Relaxed surfaces of Sr2SbBiMn2H2 (P4mm)

Miller indices refer to the conventional cell with roughly a = 4.4 Å, c = 9.2 Å. A slab's termination, or an adsorbate's site, needn't be the most stable one. Unless it was free, the lattice is the bulk crystal's, which may come from another functional.

A (102) slab (4 Bi, 8 H, 8 Mn, 4 Sb and 8 Sr atoms), relaxed in r2SCAN with the first 16 atoms held:
32
Lattice="4.3979 0 0 0 12.7164 0 0 0 26.5622" pbc="T T F"
Mn 2.199 0.199 10.876
H 2.199 6.605 10.922
Sb 2.199 10.197 11.317
Sr 2.199 4.211 11.675
Sr 0 7.509 11.788
Bi 0 1.474 12.097
H 0 5.084 12.51
Mn 0 11.394 12.464
H 2.199 3.563 14.098
Mn 2.199 9.873 14.052
Sb 2.199 7.155 14.494
Sr 2.199 1.169 14.851
Sr 0 4.467 14.964
Bi 0 11.148 15.274
Mn 0 8.352 15.64
H 0 2.042 15.686
H 2.199 9.443 7.78
Mn 2.199 3.096 8.02
Sb 2.199 0.437 8.119
Sr 2.199 7.179 8.618
Sr 0 10.541 8.618
Bi 0 4.55 8.734
Mn 0 1.685 9.241
H 0 8.095 9.267
Mn 2.199 6.865 17.269
H 2.199 0.555 17.358
Sb 2.199 4.095 17.813
Sr 0 1.505 17.999
Sr 2.199 10.828 17.975
Mn 0 5.436 18.531
Bi 0 8.162 18.519
H 0 11.926 18.821

A (110) slab (4 Bi, 8 H, 8 Mn, 4 Sb and 8 Sr atoms), relaxed in r2SCAN:
32
Lattice="6.2196 0 0 0 9.1837 0 0 0 27.8392" pbc="T T F"
Mn 1.364 4.562 7.979
H 4.591 9.14 8.041
Bi 3.099 6.293 9.046
Sb 0.074 2.677 9.214
Sr 3.225 1.225 9.408
Sr 6.124 8.009 9.352
Mn 4.686 4.474 10.639
Mn 1.591 4.482 10.767
H 1.584 9.132 10.847
H 4.67 9.143 10.949
Bi 6.196 6.22 12.315
Sr 0.049 1.225 12.407
Sb 3.17 2.881 12.36
Sr 3.096 7.866 12.375
Mn 1.575 4.508 13.889
H 1.573 9.119 13.921
H 4.683 9.119 13.918
Mn 4.685 4.508 13.95
Sr 3.159 1.225 15.432
Sb 0.061 2.881 15.479
Bi 3.087 6.22 15.524
Sr 6.207 7.866 15.464
H 1.561 9.143 16.89
H 4.694 9.132 16.992
Mn 4.702 4.482 17.072
Mn 1.577 4.474 17.2
Sr 0.116 1.225 18.43
Sr 3.015 8.009 18.487
Sb 3.185 2.678 18.626
Bi 6.209 6.293 18.793
H 1.483 9.139 19.798
Mn 4.477 4.561 19.86

A (103) slab (5 Bi, 10 H, 10 Mn, 5 Sb and 10 Sr atoms, net moment 0.4 μB), relaxed in r2SCAN with the first 15 atoms held:
40
Lattice="4.3979 0 0 0 16.0753 0 0 0 28.1011" pbc="T T F"
Mn 0 0.759 12.671
H 2.199 8.834 12.725
Bi 0 3.572 12.864
Sr 2.199 6.339 12.99
Sr 0 9.55 13.753
Sb 2.199 12.277 13.822
Mn 2.199 15.029 13.927
H 0 7.029 13.981
H 2.199 5.225 15.237
Mn 0 13.225 15.183
Bi 0 16.038 15.376
Sr 2.199 2.73 15.502
Sr 0 5.94 16.265
Sb 2.199 8.668 16.335
Mn 2.199 11.42 16.439
H 2.199 16.023 7.736
Sr 2.199 13.736 8.2
Sb 2.199 3.447 8.735
Sr 0 0.867 8.814
H 0 14.247 8.932
Mn 2.199 6.067 9.174
Mn 0 4.418 10.117
H 2.199 12.357 10.14
Bi 0 7.32 10.18
Sr 2.199 9.896 10.596
H 0 10.706 11.348
Sb 2.199 15.882 11.273
Mn 2.199 2.618 11.374
Sr 0 13.205 11.422
H 0 3.387 16.418
H 2.199 1.549 17.778
Mn 0 9.557 17.782
Bi 0 12.392 17.904
Sr 2.199 15.107 18.008
Sr 0 2.388 18.62
Sb 2.199 4.914 18.927
Mn 2.199 7.752 18.968
H 0 16.049 18.976
Mn 0 6.138 19.909
Bi 0 8.817 20.495

A (101) slab (3 Bi, 6 H, 6 Mn, 3 Sb and 6 Sr atoms), relaxed in r2SCAN with the first 8 atoms held:
24
Lattice="4.3979 0 0 0 10.1824 0 0 0 26.3789" pbc="T T F"
Sr 2.199 4.31 11.667
Mn 2.199 0.248 12.16
H 0 5.399 12.188
Bi 0 1.841 12.922
Sb 2.199 7.986 13.427
Mn 0 9.481 14.143
H 2.199 4.449 14.171
Sr 0 5.579 14.712
Sr 2.199 6.27 8.045
H 0 7.105 8.347
Mn 2.199 2.122 8.532
Bi 0 3.72 8.739
Sb 2.199 9.802 9.439
Mn 0 1.156 10.13
H 2.199 6.373 10.354
Sr 0 7.54 10.84
Sr 2.199 2.318 15.528
H 0 3.472 16
Mn 2.199 8.585 16.159
Bi 0 0.011 16.96
Sb 2.199 6.124 17.543
Mn 0 7.609 17.805
H 2.199 2.752 18.04
Sr 0 3.66 18.305

A (100) slab (6 Bi, 12 H, 12 Mn, 6 Sb and 12 Sr atoms), relaxed in r2SCAN:
48
Lattice="4.3979 0 0 0 18.3674 0 0 0 28.5937" pbc="T T F"
Sb 2.199 3.138 7.558
H 0 9.096 7.86
Mn 0 4.486 8.042
Sr 2.199 7.838 8.029
Bi 0 15.145 9.57
Sr 0 1.201 9.713
H 2.199 0.131 9.887
Mn 2.199 4.589 9.884
H 2.199 9.265 9.93
Bi 0 6.41 10.088
Sr 0 10.357 10.163
Mn 2.199 13.717 10.22
Sr 2.199 17.039 11.807
H 0 18.285 11.883
Sb 2.199 2.889 12.033
Mn 0 13.592 11.982
Mn 0 4.522 12.185
Sb 2.199 11.876 12.227
H 0 9.125 12.284
Sr 2.199 7.943 12.353
Sr 0 1.153 14.065
H 2.199 18.283 14.063
Bi 0 15.413 14.155
Mn 2.199 4.476 14.286
Mn 2.199 13.66 14.308
Bi 0 6.229 14.439
H 2.199 9.1 14.531
Sr 0 10.337 14.528
Sr 2.199 17.126 16.241
H 0 18.309 16.31
Sb 2.199 2.692 16.367
Mn 0 13.706 16.409
Mn 0 4.408 16.612
Sb 2.199 12.073 16.561
H 0 9.101 16.711
Sr 2.199 7.855 16.787
Sr 0 1.173 18.431
Mn 2.199 4.534 18.374
Bi 0 15.593 18.506
H 2.199 0.082 18.664
H 2.199 9.315 18.706
Mn 2.199 13.773 18.71
Sr 0 10.385 18.881
Bi 0 5.961 19.023
Mn 0 13.67 20.552
Sr 2.199 17.021 20.565
H 0 18.28 20.734
Sb 2.199 12.322 21.036
